Relaxed structures: GaSb/In0.875Al0.125As0.625Sb0.375 on GaSb(001)

Each layer is strained to the substrate's lattice, and an alloy is one quasirandom cell.

Bulk In0.875Al0.125As0.625Sb0.375, strained in its (001) plane (2 Al, 10 As, 14 In and 6 Sb atoms), relaxed in r2SCAN+rVV10:
32
Lattice="8.6394 0 0 0 8.6394 0 0 0 12.5895" pbc="T T T"
In 4.372 4.204 0.706
In 8.576 4.336 0.836
In 4.352 0.091 0.902
In 8.594 0.007 1.023
As 2.191 0.042 2.424
Sb 2.197 4.294 2.399
As 6.432 0.037 2.597
Sb 6.426 4.296 2.588
In 2.276 6.57 3.965
Al 6.362 6.593 3.973
In 2.153 2.086 4.066
Al 6.467 2.06 4.072
As 4.413 2.131 5.468
As 8.533 2.121 5.468
As 4.422 6.512 5.487
Sb 8.56 6.502 5.471
In 4.353 0.013 7.027
In 4.36 4.309 6.983
In 8.619 0.092 7.126
In 8.613 4.213 7.077
As 2.196 4.277 8.542
As 2.197 0.038 8.551
As 6.452 0.035 8.598
As 6.453 4.279 8.6
In 2.165 6.486 10.027
In 6.48 6.489 10.041
In 2.256 2.146 10.148
In 6.39 2.142 10.158
As 4.332 2.096 11.769
Sb 8.634 2.119 11.791
Sb 4.328 6.516 11.773
Sb 8.635 6.54 11.775

A superlattice of the two layers (4 Al, 15 As, 24 Ga, 20 In and 33 Sb atoms), relaxed in r2SCAN:
96
Lattice="8.6394 0 0 0 8.6394 0 0 0 37.2153" pbc="T T T"
Ga 8.603 4.225 0.731
Ga 4.372 4.313 0.687
Ga 4.369 0.011 0.755
Ga 8.608 0.082 0.81
Sb 2.176 4.301 2.201
Sb 2.18 0.019 2.258
Sb 6.474 0.016 2.347
Sb 6.476 4.303 2.296
Ga 2.188 2.174 3.79
Ga 2.162 6.468 3.752
Ga 6.484 6.468 3.818
Ga 6.46 2.172 3.854
Sb 0.019 2.169 5.327
Sb 0.018 6.472 5.323
Sb 4.307 6.471 5.324
Sb 4.307 2.168 5.369
Ga 0.009 0 6.854
Ga 0.009 4.321 6.867
Ga 4.313 4.329 6.881
Ga 4.313 8.63 6.87
Sb 2.158 4.323 8.405
Sb 6.483 4.323 8.394
Sb 2.157 8.636 8.406
Sb 6.483 8.636 8.393
Ga 2.159 2.164 9.93
Ga 6.48 2.164 9.928
Ga 2.159 6.475 9.934
Ga 6.481 6.476 9.933
Sb 0.002 2.169 11.463
Sb 4.316 2.17 11.463
Sb 0.003 6.471 11.459
Sb 4.316 6.471 11.465
Ga 4.311 0.002 12.977
Ga 0.004 4.324 13.011
Ga 4.313 4.32 13.021
Ga 0.007 8.636 12.971
Sb 6.483 4.325 14.541
Sb 2.154 8.637 14.514
Sb 6.483 8.636 14.475
Sb 2.153 4.323 14.571
Ga 6.497 2.128 16.023
Ga 6.474 6.514 16.042
Ga 2.14 2.132 16.079
Ga 2.157 6.509 16.092
Sb 4.345 2.098 17.534
Sb 8.608 2.109 17.599
Sb 4.341 6.534 17.592
Sb 8.608 6.54 17.59
In 4.388 4.286 19.205
In 8.559 4.33 19.251
In 4.359 0.03 19.416
In 8.582 8.638 19.454
Sb 2.172 4.305 20.841
As 2.168 0.024 20.887
As 6.451 0.023 21.081
Sb 6.451 4.305 21.065
In 2.252 6.561 22.443
In 2.15 2.088 22.511
Al 6.468 2.058 22.543
Al 6.377 6.59 22.466
As 4.406 2.132 23.93
As 8.536 2.122 23.939
As 4.413 6.51 23.952
Sb 8.557 6.499 23.975
In 4.347 0.014 25.499
In 4.357 4.307 25.459
In 8.62 0.099 25.611
In 8.611 4.203 25.566
As 2.198 0.04 27.041
As 2.196 4.275 27.027
As 6.446 0.038 27.078
As 6.447 4.278 27.083
In 2.164 6.484 28.517
In 6.476 6.491 28.528
In 2.255 2.15 28.64
In 6.39 2.142 28.647
As 4.332 2.097 30.259
Sb 8.631 2.126 30.289
Sb 4.327 6.511 30.269
Sb 8.631 6.54 30.268
In 4.371 4.197 31.797
In 8.572 4.341 31.933
In 4.348 0.093 31.985
In 8.595 0.008 32.11
As 2.193 0.047 33.514
Sb 2.198 4.29 33.497
As 6.428 0.041 33.683
Sb 6.42 4.294 33.689
In 2.294 6.574 35.055
Al 6.352 6.599 35.058
In 2.16 2.082 35.172
Al 6.465 2.055 35.171
Sb 8.559 6.511 36.547
As 4.419 2.122 36.6
As 8.533 2.114 36.591
As 4.428 6.524 36.607
